Relaxed surfaces of TaSe2 (P63/mmc)

Miller indices refer to the conventional cell with roughly a = 3.5 Å, c = 12.9 Å. A slab's termination, or an adsorbate's site, needn't be the most stable one. Unless it was free, the lattice is the bulk crystal's, which may come from another functional.

A (0001) slab (4 Se and 2 Ta atoms, net moment 1.5 μB), relaxed in r2SCAN+rVV10:
6
Lattice="3.4561 0 0 -1.7281 2.9931 0 0 0 24.6839" pbc="T T F"
Se 0 1.995 7.444
Ta 0 0 9.114
Se 0 1.995 10.773
Se 1.728 0.998 13.911
Ta 0 0 15.57
Se 1.728 0.998 17.24

A (10-12) slab (40 Se and 20 Ta atoms, net moment 2.8 μB), relaxed in r2SCAN+rVV10 with the first 18 atoms held:
60
Lattice="6.9122 0 0 0 14.2302 0 0 0 28.4769" pbc="T T F"
Se 0 11.451 11.976
Se 3.456 11.451 11.976
Se 0 3.916 12.881
Se 3.456 3.916 12.881
Se 0 0.241 13.376
Se 3.456 0.241 13.376
Se 0 6.936 14.281
Se 3.456 6.936 14.281
Ta 1.728 5.007 14.486
Ta 5.184 5.007 14.486
Ta 0 12.122 14.486
Ta 3.456 12.122 14.486
Se 1.728 10.192 14.691
Se 5.184 10.192 14.691
Se 1.728 2.657 15.596
Se 5.184 2.657 15.596
Se 1.728 13.212 16.091
Se 5.184 13.212 16.091
Se 1.711 1.308 7.368
Se 5.17 1.311 7.369
Se 0.003 6.226 7.472
Se 3.459 8.143 7.761
Se 0.004 9.52 8.928
Ta 0.053 0.472 9.039
Ta 3.51 0.479 9.039
Ta 1.463 7.497 9.059
Ta 5.455 7.499 9.06
Se 1.747 12.737 9.252
Se 5.192 12.738 9.252
Se 5.148 5.174 10.149
Se 1.768 5.174 10.152
Se 1.742 1.522 10.708
Se 5.201 1.522 10.708
Se 1.766 8.184 11.536
Se 5.149 8.186 11.534
Ta 0 6.273 11.733
Ta 3.46 6.253 11.781
Ta 1.723 13.365 11.808
Ta 5.183 13.366 11.809
Se 1.728 5.723 16.961
Se 5.186 5.662 16.987
Ta 0.078 3.766 17.201
Ta 3.38 3.767 17.2
Ta 1.731 10.86 17.184
Ta 5.182 10.861 17.184
Se 3.459 8.834 17.289
Se 6.91 8.835 17.289
Se 3.498 1.334 18.378
Se 6.875 1.334 18.379
Se 0.001 12.022 18.852
Se 3.456 12.021 18.853
Ta 1.731 2.817 19.385
Ta 3.457 9.682 19.561
Ta 6.911 9.683 19.56
Ta 5.186 2.604 19.84
Se 3.497 4.56 19.817
Se 6.877 4.559 19.817
Se 1.728 8.824 21.079
Se 5.185 8.851 21.095
Se 5.186 1.633 21.915

A (10-12) slab (20 Se and 10 Ta atoms, net moment 0.2 μB), relaxed in r2SCAN+rVV10 with the first 8 atoms held:
30
Lattice="3.4561 0 0 0 14.2302 0 0 0 27.9816" pbc="T T F"
Se 1.728 5.175 12.385
Se 1.728 1.5 12.881
Se 1.728 8.196 13.786
Ta 0 6.266 13.991
Ta 1.728 13.381 13.991
Se 0 11.451 14.196
Se 0 3.916 15.101
Se 0 0.241 15.596
Se 1.728 2.56 6.635
Se 1.728 9.499 7.363
Ta 1.728 1.548 8.707
Se 0 13.877 8.751
Ta 0 8.676 8.897
Se 0 6.344 9.619
Se 0 2.741 10.174
Se 0 9.542 11.164
Ta 1.728 7.519 11.285
Ta 0 0.331 11.381
Se 1.728 12.662 11.493
Se 0 6.985 16.489
Ta 1.728 5.085 16.6
Ta 0 12.128 16.696
Se 1.728 10.105 16.818
Se 1.728 2.675 17.807
Se 1.728 13.303 18.362
Ta 1.728 10.971 19.085
Se 1.728 5.77 19.231
Ta 0 3.868 19.274
Se 0 10.148 20.618
Se 0 2.857 21.347

A (10-11) slab (16 Se and 8 Ta atoms, net moment 0.4 μB), relaxed in r2SCAN+rVV10 with the first 6 atoms held:
24
Lattice="3.4561 0 0 1.7281 13.2523 0 0 0 26.2971" pbc="T T F"
Ta 1.728 1.116 12.42
Se 3.456 6.008 12.53
Se 1.728 12.522 13.016
Se 3.456 9.251 13.281
Se 3.456 2.512 13.767
Ta 1.728 7.404 13.877
Se 3.456 9.142 6.717
Se 3.456 2.465 7.383
Ta 1.728 8.702 8.401
Ta 3.456 1.835 9.603
Se 1.728 6.586 9.602
Se 3.456 13.224 9.987
Se 1.728 10.02 10.44
Se 1.728 3.269 10.836
Ta 3.456 8.069 11.002
Ta 3.456 0.451 15.295
Se 1.728 5.251 15.461
Se 3.456 11.753 15.857
Se 1.728 8.548 16.311
Se 1.728 1.935 16.696
Ta 3.456 6.686 16.694
Ta 3.456 13.07 17.896
Se 3.456 6.055 18.914
Se 1.728 12.63 19.58

A (20-23) slab (32 Se and 16 Ta atoms, net moment 1 μB), relaxed in r2SCAN+rVV10:
48
Lattice="3.4561 0 0 1.7281 27.3365 0 0 0 25.5013" pbc="T T F"
Se 1.808 24.033 6.919
Se 3.537 16.956 7.111
Se 1.809 1.029 7.651
Ta 3.538 2.87 7.957
Se 1.808 7.936 8.028
Ta 3.536 23.326 8.525
Se 1.809 4.502 8.839
Ta 1.81 16.274 8.851
Se 1.808 10.988 9.087
Se 3.537 14.345 9.257
Se 3.536 21.076 9.444
Ta 3.536 9.149 9.484
Ta 1.808 2.081 10.224
Se 3.537 17.44 10.433
Se 0.08 0.131 10.552
Se 3.536 24.375 10.703
Se 3.536 6.97 10.917
Ta 1.808 22.369 11.04
Se 3.536 3.396 11.7
Ta 3.537 15.148 11.802
Se 3.536 9.976 11.959
Se 1.809 13.257 11.981
Se 1.808 20.102 12.251
Ta 1.808 8.083 12.556
Ta 0.079 1.15 12.872
Se 1.809 16.468 13.177
Se 1.808 23.312 13.447
Se 3.535 26.593 13.469
Ta 3.536 21.421 13.626
Se 1.809 5.837 13.728
Ta 1.809 14.201 14.389
Se 1.807 2.262 14.51
Se 3.537 12.195 14.727
Se 1.809 9.102 14.876
Se 3.536 19.129 14.995
Ta 3.537 7.151 15.204
Ta 1.807 0.084 15.944
Se 3.537 15.494 15.984
Se 3.536 22.224 16.172
Se 1.807 25.581 16.341
Se 3.537 4.731 16.589
Ta 1.809 20.294 16.578
Ta 3.537 13.245 16.904
Se 3.536 1.297 17.4
Ta 1.808 6.362 17.47
Se 3.537 8.203 17.778
Se 3.536 19.612 18.317
Se 1.808 12.541 18.511

A (20-21) slab (32 Se and 16 Ta atoms, net moment 3.6 μB), relaxed in r2SCAN+rVV10 with the first 18 atoms held:
48
Lattice="3.4561 0 0 1.7281 25.9926 0 0 0 26.6571" pbc="T T F"
Se 3.456 13.917 11.526
Ta 1.728 22.097 11.47
Se 1.728 7.39 11.774
Se 3.456 17.224 11.91
Ta 3.456 2.517 12.214
Se 1.728 10.697 12.158
Se 1.728 0.748 13.013
Ta 3.456 8.929 12.957
Se 1.728 20.214 13.261
Se 1.728 4.055 13.396
Se 1.728 23.521 13.644
Ta 3.456 15.341 13.7
Ta 3.456 21.753 14.444
Se 1.728 13.572 14.5
Se 3.456 7.045 14.747
Se 1.728 16.879 14.883
Se 3.456 10.352 15.131
Ta 1.728 2.172 15.187
Se 1.733 22.621 7.106
Se 3.462 3.176 7.319
Ta 3.456 15.894 8.281
Se 1.728 14.046 8.486
Se 3.456 7.876 8.724
Se 1.728 17.682 8.811
Ta 3.461 22.42 8.842
Se 3.456 10.86 9.006
Ta 1.735 2.927 9.167
Se 3.46 1.128 9.985
Ta 1.728 9.264 10.014
Se 3.457 20.462 10.294
Se 3.46 4.446 10.419
Ta 1.728 15.682 10.687
Se 3.457 23.976 10.712
Se 3.459 0.295 15.947
Ta 1.728 8.587 15.97
Se 3.459 19.823 16.237
Se 3.458 3.809 16.361
Ta 1.727 15.005 16.643
Se 3.459 23.141 16.672
Ta 1.733 21.342 17.49
Se 3.455 13.409 17.65
Ta 3.467 1.854 17.815
Se 1.728 6.587 17.847
Se 3.455 16.393 17.934
Se 1.728 10.223 18.171
Ta 3.456 8.376 18.377
Se 3.46 21.092 19.338
Se 1.74 1.661 19.553
